Relaxed structures from a DFT study of B on Si's site in SiC (P63mc)

They can include metastable forms and reference structures, such as a clean host or a free molecule. Learned potentials proposed many of the starting structures, and made any amorphous part.

A periodic cell (BC200Si199, net moment 1 μB), relaxed in HSEsol:
400
Lattice="15.3109 0 0 -7.6554 13.2596 0 0 0 20.0429" pbc="T T T"
Si 12.248 0 -0.001
Si 1.528 2.648 -0.001
Si 4.593 2.649 0
Si 7.657 2.648 -0.001
Si -1.532 2.652 -0.001
Si 10.717 2.652 -0.001
Si -3.063 5.304 -0.001
Si 0 5.304 -0.001
Si 3.061 5.302 -0.002
Si 6.125 5.302 -0.002
Si 9.186 5.304 -0.001
Si -1.531 7.955 -0.001
Si 1.533 7.956 0
Si 7.652 7.956 0
Si 10.716 7.955 -0.001
Si -3.063 10.606 0.002
Si 0.009 10.604 0.006
Si 3.092 10.598 0.037
Si 6.093 10.598 0.037
Si 9.176 10.604 0.006
Si -4.596 13.256 0.002
Si -1.53 13.256 0.002
Si 1.536 13.253 0.002
Si 7.649 13.253 0.002
C 4.593 7.851 1.842
C 12.248 0.004 1.879
C 1.527 2.645 1.879
C 4.593 2.649 1.88
C 7.658 2.645 1.879
C -1.532 2.653 1.879
C 10.717 2.652 1.879
C -3.063 5.305 1.879
C -0.001 5.305 1.879
C 3.06 5.298 1.878
C 6.126 5.298 1.878
C 9.186 5.305 1.879
C -4.594 7.956 1.879
C -1.531 7.956 1.879
C 1.529 7.958 1.878
C 7.656 7.958 1.878
C -3.063 10.606 1.881
C 0.027 10.602 1.885
C 3.181 10.551 1.933
C 6.004 10.551 1.933
C 9.159 10.602 1.885
C 1.541 13.245 1.881
C 7.645 13.245 1.881
C -4.597 13.255 1.881
C -1.528 13.255 1.881
Si -0.007 1.761 2.508
Si 3.06 1.764 2.507
Si 6.125 1.764 2.507
Si 9.193 1.761 2.508
Si 12.248 1.77 2.507
Si -1.532 4.421 2.506
Si 1.525 4.417 2.507
Si 4.593 4.419 2.506
Si 7.661 4.417 2.507
Si 10.717 4.421 2.506
Si -3.063 7.074 2.506
Si -0.001 7.075 2.506
Si 3.045 7.078 2.512
Si 6.14 7.078 2.512
Si 9.187 7.075 2.506
Si -4.604 9.723 2.507
Si -1.521 9.723 2.507
Si 1.579 9.722 2.518
Si 7.607 9.722 2.518
Si -6.131 12.37 2.508
Si -3.063 12.373 2.507
Si 0.005 12.37 2.508
Si 3.08 12.364 2.513
Si 6.105 12.364 2.513
B 4.593 10.012 2.607
C 4.593 9.76 4.25
C -0.001 1.77 4.392
C 3.062 1.769 4.391
C 6.124 1.769 4.391
C 9.186 1.77 4.392
C 12.248 1.77 4.391
C -1.532 4.421 4.391
C 1.531 4.422 4.391
C 4.593 4.423 4.39
C 7.655 4.422 4.391
C 10.717 4.421 4.391
C -3.063 7.073 4.391
C -0.001 7.073 4.391
C 3.058 7.078 4.387
C 6.128 7.078 4.387
C 9.187 7.073 4.391
C -4.595 9.725 4.392
C -1.531 9.725 4.392
C 1.53 9.723 4.397
C 7.655 9.723 4.397
C -6.126 12.376 4.392
C -3.063 12.377 4.392
C 0 12.376 4.392
C 3.061 12.383 4.392
C 6.124 12.383 4.392
Si 0 0.002 5.01
Si 3.061 0.001 5.01
Si 6.124 0.001 5.01
Si 9.186 0.002 5.01
Si 12.248 0.003 5.013
Si -1.532 2.654 5.011
Si 1.531 2.654 5.01
Si 4.593 2.654 5.009
Si 7.654 2.654 5.01
Si 10.717 2.654 5.011
Si -3.063 5.306 5.01
Si -0.001 5.306 5.01
Si 3.063 5.309 5.008
Si 6.123 5.309 5.008
Si 9.186 5.306 5.01
Si -4.594 7.957 5.01
Si -1.532 7.957 5.01
Si 1.529 7.958 5.012
Si 4.593 7.992 4.951
Si 7.657 7.958 5.012
Si -6.126 10.608 5.01
Si -3.063 10.608 5.009
Si 0.001 10.608 5.01
Si 3.07 10.605 4.983
Si 6.115 10.605 4.983
C -0.001 0.002 6.889
C 3.062 0.002 6.89
C 6.124 0.002 6.89
C 9.186 0.002 6.889
C 12.248 0.003 6.891
C -1.531 2.654 6.89
C 1.531 2.654 6.889
C 4.593 2.654 6.889
C 7.654 2.654 6.89
C 10.717 2.654 6.89
C -3.063 5.305 6.89
C -0.001 5.306 6.89
C 3.062 5.308 6.886
C 6.124 5.308 6.886
C 9.186 5.306 6.89
C -4.594 7.957 6.89
C -1.532 7.957 6.89
C 1.53 7.957 6.89
C 4.593 7.975 6.851
C 7.656 7.957 6.89
C -6.125 10.609 6.889
C -3.063 10.609 6.89
C 0 10.609 6.889
C 3.068 10.608 6.872
C 6.117 10.608 6.872
Si 1.531 0.886 7.516
Si 4.593 0.886 7.516
Si 7.655 0.886 7.516
Si 10.717 0.886 7.516
Si 13.779 0.886 7.516
Si 0 3.538 7.516
Si 3.063 3.54 7.515
Si 6.123 3.54 7.515
Si 9.186 3.538 7.516
Si 12.248 3.538 7.517
Si -1.532 6.19 7.517
Si 1.53 6.19 7.515
Si 4.593 6.202 7.497
Si 7.655 6.19 7.515
Si 10.717 6.19 7.517
Si -3.063 8.841 7.517
Si -0.001 8.841 7.516
Si 3.064 8.844 7.504
Si 6.121 8.844 7.504
Si 9.186 8.842 7.516
Si -4.594 11.493 7.516
Si -1.531 11.493 7.516
Si 1.534 11.491 7.508
Si 4.593 11.492 7.509
Si 7.651 11.491 7.508
C 1.531 0.885 9.402
C 4.593 0.885 9.402
C 7.655 0.885 9.402
C 10.717 0.886 9.402
C 13.779 0.886 9.402
C 0 3.537 9.402
C 3.062 3.538 9.4
C 6.123 3.538 9.4
C 9.186 3.537 9.402
C 12.248 3.537 9.402
C -1.532 6.189 9.402
C 1.53 6.189 9.4
C 4.593 6.195 9.389
C 7.655 6.189 9.4
C 10.717 6.189 9.402
C -3.063 8.841 9.402
C -0.001 8.841 9.401
C 3.063 8.842 9.393
C 6.123 8.842 9.393
C 9.186 8.841 9.401
C -4.594 11.493 9.402
C -1.531 11.493 9.402
C 1.533 11.492 9.396
C 4.593 11.493 9.396
C 7.653 11.492 9.396
Si -0.001 0 10.019
Si 3.062 0.001 10.021
Si 6.124 0.001 10.021
Si 9.186 0 10.019
Si 12.248 0 10.019
Si -1.531 2.653 10.021
Si 1.531 2.653 10.02
Si 4.593 2.654 10.02
Si 7.655 2.653 10.02
Si 10.717 2.653 10.021
Si -3.063 5.305 10.021
Si 0 5.305 10.02
Si 3.063 5.308 10.015
Si 6.122 5.308 10.015
Si 9.186 5.305 10.02
Si -4.594 7.957 10.021
Si -1.531 7.957 10.021
Si 1.532 7.958 10.017
Si 4.593 7.959 10.015
Si 7.654 7.958 10.017
Si -6.126 10.609 10.019
Si -3.063 10.609 10.021
Si 0.001 10.609 10.019
Si 3.063 10.608 10.016
Si 6.123 10.608 10.016
C 0 0 11.899
C 3.062 0 11.901
C 6.124 0 11.901
C 9.186 0 11.899
C 12.248 0 11.899
C -1.531 2.652 11.901
C 1.531 2.652 11.9
C 4.593 2.652 11.9
C 7.655 2.652 11.9
C 10.717 2.652 11.901
C -3.063 5.305 11.901
C 0 5.305 11.9
C 3.063 5.305 11.897
C 6.123 5.305 11.897
C 9.186 5.305 11.9
C -4.594 7.957 11.901
C -1.531 7.957 11.901
C 1.531 7.957 11.898
C 4.593 7.957 11.896
C 7.654 7.957 11.898
C -6.126 10.609 11.899
C -3.063 10.608 11.902
C 0 10.609 11.899
C 3.062 10.608 11.897
C 6.124 10.608 11.897
Si 0 1.767 12.527
Si 3.062 1.768 12.527
Si 6.124 1.768 12.527
Si 9.186 1.767 12.527
Si 12.248 1.768 12.527
Si -1.531 4.42 12.527
Si 1.531 4.421 12.525
Si 4.593 4.421 12.525
Si 7.654 4.421 12.525
Si 10.717 4.42 12.527
Si -3.063 7.073 12.527
Si 0 7.073 12.526
Si 3.062 7.073 12.525
Si 6.123 7.073 12.525
Si 9.185 7.073 12.526
Si -4.595 9.725 12.528
Si -1.531 9.725 12.528
Si 1.531 9.725 12.526
Si 4.593 9.724 12.525
Si 7.654 9.725 12.526
Si -6.125 12.376 12.528
Si -3.063 12.376 12.528
Si 0 12.376 12.528
Si 3.062 12.376 12.526
Si 6.124 12.376 12.526
C -0.001 1.766 14.414
C 3.062 1.767 14.413
C 6.124 1.767 14.413
C 9.186 1.766 14.414
C 12.248 1.767 14.413
C -1.531 4.42 14.413
C 1.531 4.419 14.411
C 4.593 4.419 14.411
C 7.655 4.419 14.411
C 10.717 4.42 14.413
C -3.063 7.072 14.413
C 0 7.072 14.412
C 3.062 7.072 14.411
C 6.124 7.072 14.411
C 9.185 7.072 14.412
C -4.595 9.725 14.415
C -1.531 9.725 14.415
C 1.531 9.724 14.412
C 4.593 9.723 14.411
C 7.654 9.724 14.412
C -6.125 12.375 14.414
C -3.063 12.376 14.414
C 0 12.375 14.414
C 3.062 12.375 14.412
C 6.124 12.375 14.412
Si 3.061 -0.001 15.033
Si 6.124 -0.001 15.033
Si 12.248 -0.001 15.032
Si -1.532 2.651 15.032
Si 1.53 2.651 15.032
Si 4.593 2.651 15.031
Si 7.655 2.651 15.032
Si 10.717 2.651 15.032
Si -3.063 5.304 15.031
Si 0 5.304 15.031
Si 3.062 5.303 15.03
Si 6.124 5.303 15.03
Si 9.186 5.304 15.031
Si -4.594 7.956 15.032
Si -1.531 7.956 15.032
Si 1.531 7.956 15.031
Si 4.593 7.956 15.031
Si 7.654 7.956 15.031
Si -3.063 10.608 15.034
Si 0.001 10.608 15.035
Si 3.062 10.607 15.032
Si 6.123 10.607 15.032
Si 9.184 10.608 15.035
Si 1.531 13.257 15.035
Si 7.654 13.257 15.035
C 12.248 -0.001 16.912
C 1.53 2.65 16.912
C 7.655 2.65 16.912
C -1.532 2.651 16.912
C 4.593 2.65 16.912
C 10.717 2.651 16.912
C -3.063 5.303 16.911
C 0 5.303 16.911
C 3.061 5.302 16.91
C 6.124 5.302 16.91
C 9.186 5.303 16.911
C -4.594 7.955 16.912
C -1.531 7.955 16.912
C 1.531 7.955 16.912
C 4.593 7.955 16.912
C 7.654 7.955 16.912
C -3.063 10.608 16.914
C 0.003 10.608 16.917
C 3.064 10.606 16.911
C 6.122 10.606 16.911
C 9.182 10.608 16.917
C -4.594 13.258 16.914
C -1.531 13.258 16.914
C 1.532 13.255 16.917
C 7.653 13.255 16.917
Si 1.529 0.881 17.54
Si 4.593 0.882 17.539
Si 7.656 0.881 17.54
Si 10.718 0.883 17.539
Si 13.779 0.883 17.539
Si -0.001 3.535 17.538
Si 3.061 3.534 17.537
Si 6.124 3.534 17.537
Si 9.186 3.535 17.538
Si 12.248 3.535 17.538
Si -1.531 6.187 17.538
Si 1.531 6.187 17.537
Si 4.593 6.186 17.533
Si 7.655 6.187 17.537
Si 10.717 6.187 17.538
Si -3.063 8.839 17.539
Si 0 8.839 17.54
Si 3.062 8.841 17.539
Si 6.124 8.841 17.539
Si 9.185 8.839 17.54
Si -4.596 11.49 17.542
Si -1.53 11.49 17.542
Si 4.593 11.49 17.541
Si 1.538 11.486 17.551
Si 7.647 11.486 17.551
C 1.527 0.879 19.426
C 4.593 0.88 19.426
C 7.658 0.879 19.426
C 10.718 0.884 19.424
C 13.779 0.884 19.424
C -0.001 3.535 19.424
C 3.061 3.533 19.424
C 6.125 3.533 19.424
C 9.186 3.535 19.424
C 12.248 3.536 19.424
C -1.531 6.187 19.423
C 1.531 6.187 19.423
C 4.593 6.181 19.419
C 7.654 6.187 19.423
C 10.717 6.187 19.423
C -3.063 8.838 19.424
C 0.001 8.838 19.425
C 3.063 8.841 19.424
C 6.123 8.841 19.424
C 9.184 8.838 19.425
C -4.598 11.488 19.428
C -1.527 11.488 19.428
C 1.549 11.48 19.444
C 4.593 11.494 19.423
C 7.637 11.48 19.444
Si 4.593 7.964 20.031

A periodic cell (BC200Si199, charge -1), relaxed in HSEsol:
400
Lattice="15.3109 0 0 -7.6554 13.2596 0 0 0 20.0429" pbc="T T T"
Si 3.06 -0.001 0.003
Si 6.126 -0.001 0.003
Si 10.717 2.65 0.001
Si 13.779 2.65 0.001
Si 1.531 2.652 0.003
Si 4.593 2.654 0.003
Si 7.655 2.652 0.003
Si -3.062 5.304 0.001
Si 0.002 5.305 0.001
Si 3.066 5.312 0.007
Si 6.12 5.313 0.007
Si 9.184 5.305 0.001
Si -1.529 7.957 0.001
Si 1.536 7.959 0.005
Si 4.593 7.982 0.049
Si 7.65 7.959 0.005
Si 10.715 7.957 0.001
Si -3.062 10.608 0.003
Si 0.009 10.607 0.007
Si 3.084 10.595 0.049
Si 6.102 10.595 0.049
Si 9.177 10.607 0.007
Si 1.536 13.252 0.007
Si 4.593 13.253 0.005
Si 7.65 13.252 0.007
C 12.248 0 1.879
C 1.529 2.653 1.881
C 4.593 2.655 1.881
C 7.657 2.653 1.881
C 10.718 2.651 1.88
C 13.779 2.651 1.88
C -3.062 5.304 1.88
C 0 5.305 1.88
C 3.068 5.323 1.883
C 6.118 5.323 1.883
C 9.186 5.305 1.88
C -1.53 7.956 1.88
C 1.531 7.956 1.879
C 7.655 7.956 1.879
C 10.716 7.956 1.88
C 4.593 8.073 1.922
C 3.163 10.549 1.922
C 6.023 10.549 1.922
C -3.062 10.606 1.881
C 0.019 10.604 1.883
C 9.167 10.604 1.883
C 1.544 13.245 1.883
C 7.642 13.245 1.883
C -4.596 13.258 1.882
C -1.529 13.258 1.882
Si -0.005 1.759 2.505
Si 3.061 1.769 2.505
Si 6.125 1.769 2.505
Si 9.191 1.759 2.505
Si 12.248 1.76 2.505
Si -1.53 4.419 2.505
Si 1.537 4.429 2.505
Si 4.593 4.431 2.504
Si 7.649 4.429 2.505
Si 10.716 4.419 2.505
Si -3.062 7.074 2.505
Si 0.007 7.076 2.505
Si 3.089 7.117 2.503
Si 6.097 7.117 2.503
Si 9.179 7.076 2.505
Si -4.604 9.724 2.505
Si -1.52 9.724 2.505
Si 1.583 9.725 2.503
B 4.593 9.724 2.502
Si 7.603 9.725 2.503
Si 3.087 12.33 2.503
Si 6.099 12.33 2.503
Si -6.134 12.37 2.504
Si -3.062 12.375 2.505
Si 0.009 12.37 2.504
C 4.593 9.724 4.27
C -0.001 1.767 4.391
C 3.062 1.768 4.391
C 6.124 1.768 4.391
C 9.187 1.767 4.391
C 12.248 1.768 4.391
C -1.531 4.42 4.391
C 1.532 4.421 4.391
C 4.593 4.421 4.391
C 7.654 4.421 4.391
C 10.717 4.42 4.391
C -3.062 7.072 4.391
C 0 7.072 4.391
C 3.061 7.074 4.39
C 6.125 7.074 4.389
C 9.186 7.072 4.391
C -4.595 9.724 4.391
C -1.53 9.724 4.391
C 1.532 9.722 4.39
C 7.654 9.722 4.389
C -6.126 12.375 4.391
C -3.062 12.376 4.391
C 0.001 12.375 4.391
C 3.064 12.376 4.389
C 6.122 12.376 4.39
Si 3.06 -0.001 5.007
Si 6.126 -0.001 5.007
Si 1.53 2.653 5.007
Si 4.593 2.655 5.007
Si 7.656 2.653 5.007
Si 10.718 2.65 5.007
Si 13.779 2.65 5.007
Si -3.062 5.304 5.008
Si 0.001 5.305 5.007
Si 3.063 5.312 5.004
Si 6.123 5.312 5.004
Si 9.185 5.305 5.007
Si -1.529 7.956 5.007
Si 1.536 7.959 5.004
Si 4.593 7.99 4.966
Si 7.651 7.959 5.004
Si 10.716 7.956 5.007
Si -3.062 10.607 5.007
Si 0.008 10.605 5.004
Si 3.092 10.591 4.966
Si 6.094 10.591 4.966
Si 9.178 10.605 5.004
Si 1.538 13.255 5.004
Si 4.593 13.254 5.004
Si 7.648 13.255 5.004
C -0.001 0 6.887
C 3.062 0 6.889
C 6.124 0 6.889
C 9.187 0 6.887
C 12.248 0 6.888
C -1.531 2.652 6.889
C 1.531 2.652 6.889
C 4.593 2.652 6.889
C 7.655 2.652 6.889
C 10.717 2.652 6.889
C -3.062 5.304 6.89
C 0 5.304 6.889
C 3.062 5.305 6.887
C 6.124 5.305 6.887
C 9.186 5.304 6.889
C -4.593 7.956 6.889
C -1.531 7.956 6.889
C 1.531 7.956 6.888
C 4.593 7.963 6.869
C 7.655 7.956 6.888
C -6.126 10.607 6.887
C -3.062 10.608 6.889
C 0.001 10.607 6.887
C 3.068 10.604 6.869
C 6.118 10.604 6.868
Si 1.529 0.883 7.513
Si 4.593 0.884 7.514
Si 7.657 0.883 7.513
Si 10.718 0.882 7.512
Si 13.778 0.882 7.512
Si 0 3.536 7.514
Si 3.062 3.538 7.513
Si 6.124 3.538 7.513
Si 9.186 3.536 7.514
Si 12.248 3.535 7.514
Si -1.531 6.188 7.514
Si 1.532 6.19 7.512
Si 4.593 6.197 7.502
Si 7.654 6.19 7.512
Si 10.717 6.188 7.514
Si -3.062 8.84 7.514
Si 0.002 8.84 7.512
Si 3.066 8.842 7.502
Si 6.12 8.842 7.502
Si 9.184 8.84 7.512
Si -4.596 11.491 7.513
Si -1.529 11.491 7.513
Si 1.539 11.487 7.502
Si 4.593 11.487 7.502
Si 7.647 11.487 7.502
C 1.531 0.884 9.4
C 4.593 0.884 9.401
C 7.655 0.884 9.4
C 10.717 0.884 9.4
C 13.779 0.884 9.4
C 0 3.536 9.401
C 3.062 3.536 9.4
C 6.124 3.536 9.4
C 9.186 3.536 9.401
C 12.248 3.536 9.402
C -1.531 6.188 9.402
C 1.531 6.188 9.4
C 4.593 6.191 9.394
C 7.655 6.188 9.4
C 10.717 6.188 9.402
C -3.062 8.84 9.401
C 0 8.84 9.4
C 3.062 8.84 9.395
C 6.124 8.84 9.395
C 9.186 8.84 9.4
C -4.594 11.492 9.4
C -1.531 11.492 9.4
C 1.533 11.491 9.394
C 4.593 11.491 9.395
C 7.653 11.491 9.394
Si 3.062 0 10.019
Si 6.124 0 10.019
Si -1.531 2.651 10.019
Si 1.531 2.652 10.019
Si 4.593 2.653 10.019
Si 7.655 2.652 10.019
Si 10.717 2.651 10.019
Si -3.062 5.304 10.02
Si 0.001 5.304 10.019
Si 3.063 5.306 10.016
Si 6.123 5.306 10.016
Si 9.185 5.304 10.019
Si -4.594 7.956 10.019
Si -1.531 7.957 10.019
Si 1.533 7.957 10.016
Si 4.593 7.957 10.014
Si 7.653 7.957 10.016
Si -3.062 10.608 10.019
Si 0.002 10.608 10.016
Si 3.063 10.607 10.014
Si 6.123 10.607 10.014
Si 9.184 10.608 10.016
Si 1.532 13.258 10.016
Si 4.593 13.258 10.016
Si 7.654 13.258 10.016
C 0 -0.001 11.899
C 3.062 0 11.9
C 6.124 0 11.9
C 9.186 -0.001 11.899
C 12.248 0 11.898
C -1.531 2.652 11.9
C 1.531 2.652 11.9
C 4.593 2.652 11.9
C 7.655 2.652 11.9
C 10.717 2.652 11.9
C -3.062 5.304 11.9
C 0 5.304 11.9
C 3.063 5.304 11.898
C 6.123 5.304 11.898
C 9.186 5.304 11.9
C -4.594 7.956 11.9
C -1.531 7.956 11.9
C 1.531 7.956 11.898
C 4.593 7.956 11.897
C 7.655 7.956 11.898
C -6.125 10.608 11.898
C -3.062 10.608 11.9
C 0 10.608 11.899
C 3.062 10.608 11.897
C 6.124 10.608 11.897
Si 0 1.767 12.527
Si 3.062 1.768 12.528
Si 6.124 1.768 12.528
Si 9.186 1.767 12.527
Si 12.248 1.767 12.527
Si -1.531 4.42 12.527
Si 1.532 4.42 12.527
Si 4.593 4.421 12.527
Si 7.654 4.42 12.527
Si 10.717 4.42 12.527
Si -3.062 7.072 12.527
Si 0.001 7.073 12.527
Si 3.063 7.073 12.526
Si 6.123 7.073 12.526
Si 9.185 7.073 12.527
Si -4.594 9.725 12.527
Si -1.53 9.725 12.527
Si 1.532 9.724 12.526
Si 4.593 9.724 12.526
Si 7.654 9.724 12.526
Si -6.125 12.375 12.527
Si -3.062 12.376 12.528
Si 0 12.375 12.527
Si 3.062 12.375 12.526
Si 6.124 12.375 12.526
C 0 1.767 14.414
C 3.062 1.768 14.413
C 6.124 1.768 14.413
C 9.186 1.767 14.414
C 12.248 1.767 14.413
C -1.531 4.42 14.413
C 1.532 4.42 14.414
C 4.593 4.42 14.413
C 7.654 4.42 14.414
C 10.717 4.42 14.413
C -3.062 7.072 14.413
C 0 7.072 14.413
C 3.062 7.072 14.412
C 6.124 7.072 14.412
C 9.186 7.072 14.412
C -4.594 9.725 14.414
C -1.531 9.725 14.414
C 1.531 9.724 14.412
C 4.593 9.724 14.411
C 7.655 9.724 14.412
C -6.125 12.376 14.413
C -3.062 12.376 14.413
C 0 12.376 14.413
C 3.062 12.375 14.412
C 6.124 12.375 14.412
Si 3.061 0 15.034
Si 6.124 0 15.034
Si 12.248 -0.001 15.035
Si -1.531 2.651 15.033
Si 1.531 2.652 15.034
Si 4.593 2.653 15.034
Si 7.655 2.652 15.034
Si 10.717 2.651 15.033
Si -3.062 5.304 15.033
Si 0 5.304 15.033
Si 3.063 5.306 15.036
Si 6.123 5.306 15.036
Si 9.186 5.304 15.033
Si -4.594 7.956 15.033
Si -1.531 7.956 15.033
Si 1.532 7.957 15.035
Si 4.593 7.957 15.035
Si 7.654 7.957 15.035
Si -3.062 10.608 15.034
Si 0.002 10.608 15.036
Si 3.063 10.607 15.035
Si 6.123 10.607 15.035
Si 9.184 10.608 15.036
Si 1.531 13.258 15.036
Si 7.654 13.258 15.036
C 3.061 0 16.914
C 6.124 0 16.914
C -1.531 2.652 16.912
C 1.531 2.652 16.913
C 4.593 2.653 16.913
C 7.655 2.652 16.913
C 10.717 2.652 16.912
C -3.062 5.304 16.911
C 0 5.304 16.912
C 3.064 5.306 16.915
C 6.122 5.306 16.915
C 9.186 5.304 16.912
C -4.594 7.956 16.912
C -1.531 7.956 16.912
C 1.532 7.957 16.913
C 4.593 7.958 16.912
C 7.654 7.957 16.912
C -3.062 10.608 16.913
C 0.003 10.609 16.915
C 3.064 10.607 16.912
C 6.122 10.607 16.912
C 9.183 10.609 16.915
C 1.532 13.257 16.915
C 4.593 13.258 16.913
C 7.654 13.257 16.915
Si 1.529 0.883 17.543
Si 4.593 0.884 17.542
Si 7.657 0.883 17.543
Si 10.718 0.882 17.542
Si 13.779 0.882 17.542
Si 0 3.536 17.54
Si 3.062 3.538 17.543
Si 6.124 3.538 17.543
Si 9.186 3.536 17.54
Si 12.248 3.535 17.54
Si -1.531 6.188 17.54
Si 1.532 6.19 17.542
Si 7.654 6.19 17.542
Si 10.717 6.188 17.54
Si -3.062 8.84 17.54
Si 0.002 8.84 17.542
Si 3.065 8.842 17.549
Si 6.121 8.842 17.548
Si 9.184 8.84 17.542
Si -4.596 11.491 17.543
Si -1.529 11.491 17.543
Si 4.593 11.489 17.549
Si 4.593 6.197 17.552
Si 1.538 11.488 17.552
Si 7.648 11.488 17.552
C 1.528 0.882 19.427
C 4.593 0.884 19.426
C 7.658 0.883 19.427
C 10.718 0.884 19.425
C 13.779 0.884 19.425
C -0.001 3.536 19.424
C 3.062 3.539 19.427
C 6.124 3.539 19.427
C 9.187 3.536 19.424
C 12.248 3.536 19.424
C -1.531 6.188 19.424
C 1.531 6.189 19.424
C 4.593 6.203 19.439
C 7.655 6.189 19.424
C 10.717 6.188 19.424
C -3.062 8.839 19.424
C 0.001 8.839 19.424
C 3.063 8.841 19.426
C 6.123 8.841 19.426
C 9.185 8.839 19.424
C -4.596 11.49 19.427
C -1.528 11.49 19.427
C 1.544 11.484 19.439
C 4.593 11.49 19.426
C 7.642 11.484 19.439
